Relaxed structures: Cmcm YSi(010) on P-6m2 TaN(10-11)

2 cells of YSi(010) on 3 of TaN(10-11), with [10-1] along [1-10-1]; the film is strained by +2.8% and +0.1% in the plane and −0.3% along its normal. The learned potential PET-MAD placed the film on the substrate, for up to three pairs of terminations. DFT then relaxed up to 6 Å on each side of the interface, with the rest of the substrate held and the rest of the film rigid, and the same atoms of each slab alone.

The interface (21 N, 12 Si, 21 Ta and 12 Y atoms), relaxed in r2SCAN+rVV10:
66
Lattice="4.3957 3.8392 0 -4.3957 3.8392 0 0 0 40.32" pbc="T T F"
N -2.931 2.987 6.682
N -0.001 2.987 6.682
N 2.93 2.987 6.682
Ta -1.46 1.493 6.929
Ta 1.47 1.493 6.929
Ta 0.005 5.332 6.929
N 0 0.914 8.507
N -1.465 4.753 8.507
N 1.466 4.753 8.507
Ta -2.929 3.109 8.806
Ta 0.001 3.108 8.806
Ta 2.932 3.108 8.806
N -1.465 2.589 10.428
N 1.465 2.589 10.428
N 0 6.428 10.428
Ta 0.001 0.962 10.714
Ta -1.464 4.801 10.714
Ta 1.466 4.801 10.714
N -2.931 4.286 12.298
N 0 4.285 12.298
N 2.93 4.285 12.298
Ta -1.465 2.646 12.615
Ta 1.465 2.646 12.615
Ta 0 6.485 12.615
N -0.002 2.128 14.204
N -1.465 5.962 14.205
N 1.467 5.968 14.204
Ta -2.929 4.327 14.519
Ta -0.001 4.328 14.519
Ta 2.93 4.325 14.516
N -1.466 3.816 16.119
N 1.466 3.814 16.091
N -0.001 7.654 16.091
Ta -0.004 2.176 16.436
Ta -1.466 5.985 16.447
Ta 1.469 6.015 16.436
N -1.465 1.738 17.917
N 1.439 1.673 18.045
N 0.025 5.512 18.046
Ta 1.536 3.841 18.277
Ta 4.324 3.84 18.276
Ta -1.466 3.858 18.41
Y 0.795 1.899 20.496
Y 0.655 5.736 20.497
Si 2.924 3.871 20.769
Si -1.473 3.811 21.145
Si -1.473 1.878 22.619
Si -1.473 5.799 22.66
Y -3.657 3.841 23.354
Y 0.71 3.84 23.355
Y -1.473 1.945 25.63
Y -1.473 5.784 25.63
Si -3.67 3.862 26.291
Si 0.725 3.862 26.291
Si 0.725 1.943 27.898
Si 0.725 5.783 27.898
Y -1.473 3.863 28.561
Y 2.923 3.863 28.561
Y 0.727 1.945 30.865
Y 0.727 5.784 30.865
Si -1.472 3.865 31.556
Si 2.924 3.865 31.556
Si -1.473 1.945 33.136
Si -1.473 5.784 33.136
Y -3.67 3.867 33.705
Y 0.726 3.867 33.705

The strained slab of Cmcm YSi(010) alone (12 Si and 12 Y atoms), relaxed in r2SCAN+rVV10:
24
Lattice="4.3957 3.8392 0 -4.3957 3.8392 0 0 0 26.88" pbc="T T F"
Y 0.723 1.924 6.829
Y 0.723 5.764 6.829
Si -1.475 3.844 7.383
Si 2.921 3.844 7.383
Si -1.475 1.924 8.998
Si -1.475 5.764 8.998
Y -3.672 3.844 9.661
Y 0.723 3.844 9.661
Y -1.475 1.924 11.975
Y -1.475 5.763 11.975
Si -3.673 3.841 12.636
Si 0.723 3.841 12.636
Si 0.723 1.922 14.243
Si 0.723 5.762 14.243
Y -1.475 3.842 14.906
Y 2.921 3.842 14.906
Y 0.725 1.924 17.21
Y 0.725 5.763 17.21
Si -1.474 3.844 17.901
Si 2.921 3.844 17.901
Si -1.475 1.924 19.481
Si -1.475 5.763 19.481
Y -3.672 3.846 20.05
Y 0.724 3.845 20.05
